Relaxed structures: Fm-3m KCl(100) on F-43m ScNiBi(100)

2 cells of KCl(100) on 2 of ScNiBi(100), with [010] along [001]; the film is strained by −0.7% and −0.7% in the plane and +0.4% along its normal. The learned potential PET-MAD placed the film on the substrate, for up to three pairs of terminations. DFT then relaxed up to 6 Å on each side of the interface, with the rest of the substrate held and the rest of the film rigid, and the same atoms of each slab alone.

The interface (16 Bi, 12 Cl, 12 K, 16 Ni and 16 Sc atoms), relaxed in r2SCAN+rVV10:
72
Lattice="4.3807 4.3807 0 -4.3807 4.3807 0 0 0 56" pbc="T T F"
Ni 2.183 4.385 7.121
Bi -4.247 4.388 8.159
Bi -0.14 4.391 8.162
Sc 2.189 2.288 8.42
Sc 2.188 6.489 8.422
Ni -0.003 2.195 9.86
Ni -0.003 6.576 9.861
Sc 0 0.002 11.349
Sc -0.003 4.383 11.35
Bi -2.192 2.192 11.427
Bi 2.188 2.194 11.427
Ni -2.19 4.381 12.936
Ni 2.19 4.381 12.936
Bi 0 0 14.484
Sc -2.19 2.19 14.484
Sc 2.19 2.19 14.484
Bi 0 4.381 14.484
Ni 0 2.19 16.033
Ni 0 6.571 16.033
Sc 0 0 17.582
Bi -2.19 2.19 17.582
Bi 2.19 2.19 17.582
Sc 0 4.381 17.582
Ni -2.19 4.381 19.131
Ni 2.19 4.381 19.131
Bi 0 0 20.68
Sc -2.19 2.19 20.68
Sc 2.19 2.19 20.68
Bi 0 4.381 20.68
Ni 0 2.19 22.229
Ni 0 6.571 22.229
Sc 0 0 23.777
Bi -2.19 2.19 23.777
Bi 2.19 2.19 23.777
Sc 0 4.381 23.777
Ni -2.19 4.381 25.326
Ni 2.19 4.381 25.326
Sc -2.19 2.203 26.881
Bi 0.006 4.38 26.863
Bi 4.376 4.38 26.857
Sc -2.19 6.558 26.881
Ni -0.001 2.193 28.4
Ni -0.001 6.566 28.4
Sc -4.314 4.379 29.918
Sc -0.077 4.379 29.948
Bi 2.191 2.293 29.991
Bi 2.191 6.465 29.991
Ni -2.238 4.379 31.243
Cl -0.171 4.378 33.047
Cl -4.021 4.378 33.099
K 2.29 2.433 33.323
K 2.29 6.323 33.323
K -4.216 4.381 36.323
K 0.031 4.381 36.31
Cl -2.092 2.127 36.389
Cl -2.092 6.634 36.389
K -2.092 2.191 39.475
Cl -4.283 4.381 39.475
Cl 0.098 4.381 39.475
K -2.092 6.572 39.475
Cl -2.092 2.191 42.608
K -4.283 4.381 42.608
K 0.098 4.381 42.608
Cl -2.092 6.572 42.608
K -2.086 2.196 45.737
Cl -4.279 4.385 45.738
Cl 0.102 4.385 45.738
K -2.086 6.577 45.737
K -4.284 4.384 48.836
K 0.097 4.384 48.836
Cl -2.095 2.194 48.86
Cl -2.095 6.575 48.86

The strained slab of Fm-3m KCl(100) alone (12 Cl and 12 K atoms), relaxed in r2SCAN+rVV10:
24
Lattice="4.3807 4.3807 0 -4.3807 4.3807 0 0 0 28.8" pbc="T T F"
K -2.106 2.208 6.606
Cl -4.292 4.398 6.583
Cl 0.085 4.394 6.582
K -2.098 6.586 6.607
Cl -2.105 2.193 9.705
K -4.288 4.389 9.704
K 0.089 4.382 9.704
Cl -2.101 6.572 9.707
K -2.095 2.194 12.833
Cl -4.285 4.384 12.833
Cl 0.096 4.384 12.833
K -2.095 6.575 12.833
Cl -2.095 2.194 15.966
K -4.285 4.384 15.966
K 0.096 4.384 15.966
Cl -2.095 6.575 15.966
K -2.088 2.199 19.095
Cl -4.281 4.388 19.095
Cl 0.099 4.388 19.095
K -2.088 6.579 19.095
Cl -2.097 2.197 22.218
K -4.286 4.387 22.194
K 0.095 4.387 22.194
Cl -2.097 6.577 22.218
